Relaxed structures from a DFT study of the reaction Mg-O + HF → Mg-F + H-O of one molecule with one Mg-O bond in amorphous MgSiO3

They can include metastable forms, forms that only their symmetry keeps from distorting, and reference structures, such as a clean host or a free molecule. Many lattices were held, and may come from another functional. Learned potentials proposed many of the starting structures, and made any amorphous part.

A cell of the film with the gas or its products, at a minimum along the reaction's path (1 F, 1 H, 22 Mg, 66 O and 22 Si atoms), relaxed in r2SCAN+rVV10:
112
Lattice="11.1061 0.2487 0.2754 0.2443 10.8023 -0.1162 0.2695 -0.1148 10.902" pbc="T T T"
Si 5.015 7.435 0.275
O 7.788 10.595 0.271
O 4.834 2.981 0.501
O 5.813 6.074 0.537
O 5.842 8.782 0.494
O 10.319 6.756 0.558
Si 3.791 1.732 0.675
O 1.745 6.446 0.702
Mg 8.607 8.611 0.683
O 4.637 0.39 0.771
O 9.344 1.624 0.846
O 9.399 4.219 0.957
Mg 7.74 2.876 1.321
Mg 3.82 9.641 1.305
O 3.838 7.599 1.408
Si 9.551 5.711 1.534
O 8.144 6.54 1.484
Mg 6.477 10.662 1.742
Si 6.676 5.922 1.907
Si 2.788 6.428 1.921
O 3.16 2.164 2.126
Mg 10.386 2.583 2.126
O 3.546 5.065 2.231
O 6.706 4.389 2.311
Mg 4.806 3.616 2.455
O 2.585 10.493 2.464
O 6.661 1.675 2.577
O 7.756 9.205 2.594
O 10.132 5.6 3.022
O 6.205 6.99 3.029
Si 2.204 1.199 3.125
O 0.692 1.825 3.107
O 5.205 9.574 3.092
O 2.151 6.822 3.324
Si 6.465 8.587 3.397
O 9.017 2.394 3.597
Si 7.534 1.846 3.911
O 10.011 7.971 4.248
Mg 3.127 5.215 4.263
Mg 3.538 9.932 4.326
O 4.538 3.799 4.381
Si 9.781 6.392 4.431
Mg 0.964 7.752 4.45
O 2.932 1.144 4.577
Mg 8.845 9.482 4.595
O 7.558 0.476 4.814
F 4.67 6.291 4.882
O 6.945 8.489 4.943
O 1.681 9.528 4.929
Mg 10.502 1.893 4.963
O 6.876 2.877 5.006
O 8.45 5.76 5.067
O 10.341 10.73 5.132
O 1.888 3.943 5.307
O 11.134 6.1 5.32
Mg 6.662 6.539 5.439
Si 5.511 3.596 5.605
Si 0.446 4.465 5.771
O 4.306 8.85 5.84
Si 0.55 10.244 5.811
O 10.335 3.679 5.882
Mg 2.431 2.173 6.118
Mg 8.347 3.947 6.08
O 1.986 7.18 6.089
O 0.611 1.034 6.341
O 6.282 4.771 6.418
H 4.374 6.083 6.366
Si 7.611 0.638 6.497
O 4.619 2.712 6.687
Si 3.322 7.863 6.653
Mg 6.176 9.128 6.737
O 5.951 0.554 6.803
O 8.476 1.92 6.927
O 8.197 9.945 6.857
O 4.19 6.533 7.224
O 0.598 4.975 7.352
Mg 0.499 7.194 7.402
O 6.922 7.303 7.4
O 11.311 9.585 7.406
O 9.658 7.452 7.624
Si 4.93 1.451 7.69
O 3.399 0.889 7.881
O 2.947 8.645 8.039
Mg 10.411 1.513 8.222
O 1.886 2.821 8.229
Mg 5.786 5.823 8.227
Mg 9.52 9.42 8.191
Si 8.267 7.105 8.359
Si 0.696 3.901 8.576
O 5.376 9.572 8.613
O 8.11 5.598 8.907
Si 2.265 1.378 8.997
O 10.432 3.334 8.973
O 0.972 0.481 9.127
O 5.633 1.74 9.101
O 5.253 4.325 9.186
Si 4.063 8.821 9.199
O 9.251 0.373 9.254
O 0.977 7.396 9.316
O 8.223 8.31 9.519
O 4.668 7.307 9.672
Mg 1.215 9.389 9.69
Mg 8.929 4.152 9.863
O 1.035 4.747 9.888
Mg 6.819 9.735 9.885
Si 5.899 3.146 9.963
O 2.937 1.703 10.423
O 7.44 3.115 10.405
Si 0.943 6.277 10.439
O 3.181 9.418 10.404
Si 9.32 0.193 10.867
O 10.524 9.688 11.022

A cell of the film after the reaction (1 F, 1 H, 22 Mg, 66 O and 22 Si atoms), relaxed in r2SCAN+rVV10:
112
Lattice="11.1061 0.2487 0.2754 0.2443 10.8023 -0.1162 0.2695 -0.1148 10.902" pbc="T T T"
O 7.783 10.582 0.232
Si 5.002 7.444 0.273
O 4.815 2.999 0.503
O 10.276 6.715 0.479
O 5.843 8.784 0.48
O 5.794 6.082 0.552
Si 3.781 1.74 0.676
Mg 8.602 8.6 0.653
O 4.619 0.394 0.761
O 1.676 6.488 0.763
O 9.338 1.6 0.853
O 9.386 4.193 0.955
Mg 7.72 2.863 1.299
Mg 3.768 9.654 1.251
O 3.817 7.625 1.396
Si 9.546 5.692 1.51
O 8.135 6.513 1.486
Mg 6.468 10.623 1.706
Si 6.664 5.907 1.914
Si 2.768 6.466 1.944
O 3.153 2.158 2.133
Mg 10.38 2.552 2.142
O 6.678 4.369 2.305
O 3.511 5.102 2.253
O 6.705 1.618 2.542
Mg 4.743 3.656 2.462
O 2.587 10.473 2.481
O 7.766 9.175 2.551
O 10.18 5.616 2.979
Si 2.211 1.179 3.141
O 0.693 1.794 3.127
O 6.209 6.97 3.053
O 5.226 9.565 3.097
O 2.186 6.904 3.352
Si 6.488 8.579 3.388
O 9.026 2.38 3.629
Si 7.541 1.798 3.892
O 10.042 7.972 4.226
Mg 3.57 9.889 4.343
O 4.543 3.884 4.386
Mg 3.156 5.339 4.384
Si 9.803 6.391 4.392
Mg 0.968 7.766 4.469
O 2.954 1.125 4.585
Mg 8.869 9.461 4.602
O 7.586 0.438 4.811
O 6.999 8.493 4.924
Mg 10.51 1.864 4.99
O 6.838 2.815 4.965
O 8.459 5.759 4.993
F 4.664 6.406 5.003
O 1.724 9.508 4.991
O 10.372 10.687 5.182
O 1.901 3.949 5.313
O 11.137 6.095 5.309
Mg 6.637 6.532 5.379
Si 5.52 3.597 5.584
Si 0.458 4.465 5.767
O 10.353 3.671 5.882
O 4.381 8.77 5.857
Si 0.589 10.232 5.86
Mg 8.364 3.922 5.968
Mg 2.446 2.184 6.109
O 2.05 7.079 6.059
O 0.629 1.032 6.357
O 6.387 4.722 6.37
Si 7.626 0.632 6.491
Si 3.424 7.708 6.61
O 4.622 2.729 6.673
Mg 6.209 9.117 6.723
O 5.966 0.572 6.798
O 8.503 1.918 6.887
O 8.199 9.946 6.884
O 6.943 7.292 7.35
O 0.605 4.983 7.352
O 4.17 6.367 7.362
Mg 0.54 7.184 7.389
O 11.361 9.574 7.468
O 9.687 7.453 7.611
Si 4.935 1.465 7.676
O 3.407 0.896 7.874
O 2.978 8.559 7.97
Mg 5.977 5.684 8.094
Mg 10.408 1.551 8.214
O 1.903 2.834 8.219
H 3.681 6.143 8.173
Mg 9.54 9.425 8.204
Si 8.283 7.106 8.319
Si 0.719 3.913 8.581
O 5.379 9.564 8.586
O 8.092 5.589 8.849
Si 2.271 1.388 8.99
O 10.449 3.36 8.995
O 0.966 0.51 9.111
O 5.618 1.779 9.09
O 9.25 0.404 9.233
O 5.232 4.372 9.191
Si 4.049 8.824 9.153
O 1.013 7.38 9.305
O 8.224 8.292 9.492
Mg 1.198 9.395 9.586
O 4.619 7.329 9.695
Mg 8.921 4.164 9.847
O 1.113 4.756 9.884
Mg 6.818 9.708 9.854
Si 5.872 3.178 9.963
O 3.151 9.464 10.326
O 2.931 1.72 10.42
O 7.418 3.148 10.392
Si 0.943 6.279 10.443
Si 9.314 0.189 10.843
O 10.513 9.67 10.953

A cell of the film with the gas or its products, at a minimum along the reaction's path (1 F, 1 H, 22 Mg, 66 O and 22 Si atoms), relaxed in r2SCAN+rVV10:
112
Lattice="10.9945 -0.0301 -0.0708 -0.03 10.5955 -0.1813 -0.0711 -0.1812 11.2351" pbc="T T T"
O 2.58 8.398 -0.009
Mg 2.635 1.624 0.138
Si 1.03 4.466 0.147
O 4.027 3.32 0.235
F 3.97 6.233 0.187
O 4.002 0.124 0.303
Mg 6.778 1.465 0.531
H 3.07 5.886 0.482
Si 9.416 3.354 0.55
O 8.377 4.541 0.86
Si 3.377 9.452 0.929
O 10.366 9.562 0.995
O 10.877 3.865 1.089
O 1.952 5.405 1.179
O 6.406 5.888 1.155
O 8.931 1.949 1.264
O 8.747 7.137 1.34
O 6.896 10.365 1.354
O 4.697 8.692 1.651
Si 4.311 3.178 1.826
Si 7.924 5.884 1.771
Mg 4.773 6.586 1.969
Mg 8.618 8.959 1.959
O 5.767 2.458 2.123
O 2.422 9.979 2.127
O 2.993 2.26 2.175
Si 5.936 9.592 2.366
O 4.319 4.611 2.522
Mg 0.525 10.19 2.559
Si 1.756 5.978 2.759
O 0.494 7.017 2.794
O 0.05 1.528 2.914
Si 9.432 1.493 2.858
O 3.07 6.878 3.22
O 6.851 8.576 3.184
O 8.966 0.013 3.319
Mg 3.46 0.705 3.303
O 7.826 5.393 3.365
Mg 5.964 4.627 3.49
O 5.302 0.076 3.629
Mg 1.304 2.827 3.62
O 8.591 2.577 3.703
O 1.536 4.737 3.716
Mg 6.739 1.643 3.786
O 9.161 7.894 3.953
Si 10.736 7.581 4.054
O 5.388 6.407 4.18
O 0.389 9.173 4.321
Mg 7.293 7.122 4.469
O 2.425 1.6 4.638
Si 3.933 6.956 4.716
O 6.136 3.252 4.847
Mg 8.615 4.086 4.933
Mg 8.482 9.668 4.9
O 4.099 8.448 5.285
O 0.038 6.623 5.372
Mg 5.498 9.934 5.393
O 0.296 3.356 5.548
O 7.31 0.688 5.568
Mg 1.313 5.115 5.689
O 3.166 6.026 5.804
O 10.792 0.742 5.919
O 7.03 8.578 5.907
Si 0.186 9.768 5.933
Si 3.092 1.665 6.079
O 8.033 5.899 6.222
O 4.062 0.448 6.291
O 3.868 3.121 6.307
Si 5.482 3.299 6.318
O 9.807 9.022 6.319
Si 0.311 2.176 6.645
O 8.489 3.035 6.61
Mg 9.709 7.086 6.697
O 1.476 9.469 6.739
Si 7.628 1.675 6.843
O 5.666 4.815 6.888
Mg 3.341 9.337 6.962
O 1.89 1.853 7.175
O 6.142 2.221 7.315
Si 6.978 5.642 7.46
Si 6.599 8.524 7.483
Mg 3.726 5.376 7.578
O 5.366 9.519 7.666
O 1.785 4.719 7.813
O 10.402 5.773 7.948
O 6.166 6.997 7.87
O 10.746 2.545 8.028
O 8.291 0.84 8.051
Mg 9.305 3.92 8.344
O 7.85 8.888 8.473
Mg 2.433 3.037 8.704
Si 0.857 5.736 8.71
O 7.629 4.986 8.773
O 1.926 6.983 8.826
O 3.057 9.332 8.942
O 4.169 4.199 9.085
Si 8 10.398 9.097
O 3.879 1.69 9.437
Mg 4.718 -0.147 9.575
Mg 10.74 1.672 9.736
Si 1.988 8.4 9.667
O 0.398 8.762 9.832
Si 4.703 2.988 10.011
O 9.469 -0.095 10.089
O 6.716 0.187 10.103
O 9.383 2.992 10.202
O 0.504 5.329 10.25
O 6.25 2.914 10.447
O 1.519 3.023 10.528
Mg 6.925 4.732 10.629
Si 10.724 9.837 10.759
O 0.79 0.537 11.011

A cell of the film with the gas or its products, at a minimum along the reaction's path (1 F, 1 H, 22 Mg, 66 O and 22 Si atoms), relaxed in r2SCAN+rVV10:
112
Lattice="10.9945 -0.0301 -0.0708 -0.03 10.5955 -0.1813 -0.0711 -0.1812 11.2351" pbc="T T T"
H 3.462 7.182 -0.142
O 2.718 8.294 -0.101
F 4.161 6.434 -0.038
Mg 2.668 1.614 0.113
O 4.076 3.35 0.227
Si 1.119 4.486 0.16
O 4.014 0.081 0.26
Mg 6.831 1.46 0.516
Si 9.46 3.361 0.527
O 8.436 4.564 0.837
Si 3.42 9.425 0.907
O 10.365 9.553 0.979
O 10.924 3.844 1.052
O 8.956 1.955 1.242
O 1.979 5.394 1.211
O 6.37 5.733 1.239
O 8.614 7.168 1.289
O 6.906 10.342 1.34
O 4.718 8.66 1.641
Si 4.329 3.138 1.814
Si 7.915 5.86 1.772
Mg 4.657 6.432 1.889
Mg 8.613 8.971 1.944
O 3.039 2.175 2.118
O 5.813 2.466 2.099
O 2.401 9.913 2.057
Si 5.942 9.586 2.363
O 4.279 4.538 2.569
Mg 0.507 10.175 2.554
Si 1.759 5.95 2.741
Si 9.455 1.494 2.836
O 0.502 7.007 2.784
O 0.072 1.523 2.899
O 3.08 6.856 3.206
O 9.004 0.008 3.293
Mg 3.425 0.647 3.28
O 6.864 8.639 3.254
Mg 5.998 4.62 3.397
O 7.874 5.388 3.367
O 5.282 0.087 3.588
O 8.609 2.566 3.681
Mg 1.276 2.832 3.667
O 1.533 4.734 3.733
Mg 6.752 1.641 3.756
O 9.177 7.883 3.916
Si 10.751 7.568 4.044
O 5.411 6.38 4.157
O 0.407 9.162 4.315
Mg 7.297 7.108 4.459
O 2.428 1.569 4.615
Si 3.959 6.936 4.686
O 6.232 3.293 4.821
Mg 8.519 4.069 4.917
Mg 8.481 9.638 4.86
O 4.122 8.437 5.246
Mg 5.528 9.904 5.343
O 0.051 6.622 5.369
O 7.323 0.67 5.529
O 0.359 3.327 5.553
Mg 1.331 5.116 5.684
O 3.192 6.024 5.792
O 10.837 0.719 5.931
O 7.048 8.555 5.912
Si 0.199 9.74 5.931
Si 3.129 1.651 6.043
O 3.914 3.106 6.221
O 8.045 5.886 6.219
O 4.09 0.427 6.253
Si 5.524 3.3 6.271
O 9.809 9.003 6.299
Si 0.362 2.153 6.649
O 8.519 3.006 6.595
Mg 9.721 7.064 6.688
O 1.48 9.404 6.746
Si 7.648 1.65 6.811
O 5.688 4.803 6.875
Mg 3.361 9.325 6.915
O 1.95 1.838 7.167
O 6.161 2.208 7.268
Mg 3.763 5.35 7.543
Si 6.994 5.631 7.458
Si 6.613 8.506 7.482
O 5.376 9.497 7.662
O 1.821 4.708 7.8
O 10.428 5.75 7.941
O 6.176 6.98 7.875
O 8.3 0.806 8.017
O 10.794 2.531 8.027
Mg 9.328 3.896 8.32
O 7.864 8.866 8.476
Mg 2.466 3.03 8.701
Si 0.886 5.715 8.697
O 7.651 4.968 8.764
O 1.938 6.99 8.77
O 3.062 9.365 8.906
O 4.203 4.173 9.05
Si 8.024 10.383 9.078
O 3.903 1.678 9.449
Mg 4.754 -0.144 9.543
Si 1.993 8.411 9.578
Mg 10.805 1.711 9.756
O 0.436 8.752 9.866
Si 4.735 2.982 10.002
O 9.495 -0.101 10.065
O 6.745 0.178 10.09
O 9.396 2.986 10.18
O 0.572 5.33 10.243
O 6.285 2.891 10.421
O 1.561 3.02 10.521
Mg 6.962 4.699 10.621
Si 10.733 9.847 10.755
O 0.814 0.53 11.009

A cell of the film after the reaction (1 F, 1 H, 22 Mg, 66 O and 22 Si atoms), relaxed in r2SCAN+rVV10:
112
Lattice="10.9945 -0.0301 -0.0708 -0.03 10.5955 -0.1813 -0.0711 -0.1812 11.2351" pbc="T T T"
O 2.699 8.137 0.019
Mg 2.646 1.579 0.092
Si 1.02 4.468 0.097
O 3.996 3.361 0.215
O 3.947 0.017 0.308
Mg 6.803 1.512 0.54
Si 9.42 3.398 0.536
H 2.022 6.494 0.588
O 8.379 4.577 0.851
Si 3.386 9.34 0.95
O 10.379 9.555 0.987
O 10.893 3.947 1.085
O 1.934 5.649 1.124
O 8.949 1.977 1.24
O 8.695 7.141 1.345
O 6.893 10.398 1.4
Mg 4.665 6.462 1.483
O 6.423 5.751 1.581
O 4.74 8.629 1.647
Si 4.27 3.183 1.803
Si 8.009 5.847 1.891
Mg 8.633 8.954 1.983
O 2.976 2.224 2.137
O 5.73 2.484 2.111
O 2.375 9.86 2.101
Si 5.942 9.581 2.393
O 4.216 4.636 2.465
Mg 0.473 10.194 2.607
Si 9.444 1.492 2.836
O 0.061 1.563 2.87
Si 1.808 6.059 2.853
O 0.545 7.081 2.852
Mg 3.411 0.645 3.238
O 3.152 6.901 3.236
O 9.084 -0.019 3.303
O 6.885 8.638 3.269
Mg 5.956 4.76 3.358
O 8.009 5.388 3.482
O 5.25 0.07 3.612
Mg 1.298 2.817 3.647
O 8.563 2.526 3.688
O 1.557 4.736 3.656
Mg 6.689 1.68 3.761
O 9.193 7.909 3.974
Si 10.763 7.612 4.124
O 5.458 6.353 4.383
O 0.43 9.19 4.393
Mg 7.308 7.113 4.531
O 2.383 1.495 4.598
O 6.239 3.38 4.805
Si 4.002 6.946 4.76
Mg 8.422 4.037 4.933
Mg 8.478 9.667 4.89
O 4.114 8.449 5.32
O 0.068 6.63 5.417
Mg 5.504 9.928 5.382
O 7.301 0.691 5.535
O 0.368 3.336 5.515
Mg 1.335 5.101 5.685
O 3.149 6.038 5.814
O 7.043 8.592 5.941
O 10.788 0.746 5.956
Si 3.106 1.641 6.012
Si 0.191 9.778 5.999
O 3.891 3.1 6.091
Si 5.485 3.345 6.242
O 4.066 0.433 6.287
O 8.006 5.914 6.296
O 9.808 9.016 6.348
Si 0.34 2.185 6.637
O 8.492 3.01 6.629
Mg 9.677 7.07 6.713
Si 7.602 1.662 6.831
O 1.466 9.502 6.846
O 5.629 4.814 6.922
Mg 3.35 9.348 6.986
O 1.931 1.862 7.137
O 6.11 2.233 7.237
Si 6.928 5.655 7.51
Si 6.577 8.522 7.501
Mg 3.719 5.431 7.62
O 5.379 9.556 7.692
O 1.758 4.695 7.776
O 6.086 7.011 7.873
O 8.247 0.816 8.05
O 10.778 2.571 8.021
O 10.377 5.773 7.978
Mg 9.246 3.935 8.36
O 7.829 8.852 8.508
Mg 2.403 3.005 8.686
Si 0.855 5.719 8.667
O 7.567 5.013 8.836
O 1.966 6.938 8.778
O 4.09 4.076 8.984
O 3.119 9.253 8.997
Si 7.995 10.366 9.102
Mg 4.721 10.408 9.437
O 3.866 1.616 9.511
Mg 10.674 1.614 9.681
Si 2.056 8.305 9.684
O 0.491 8.692 9.93
O 9.502 -0.151 10.042
Si 4.679 2.966 9.996
O 6.745 0.183 10.148
O 9.436 3.01 10.196
O 0.564 5.387 10.246
O 1.531 3.031 10.532
O 6.222 2.962 10.453
Mg 6.647 4.921 10.707
F 4.953 5.986 10.812
Si 10.755 9.817 10.757
O 0.789 0.537 10.957
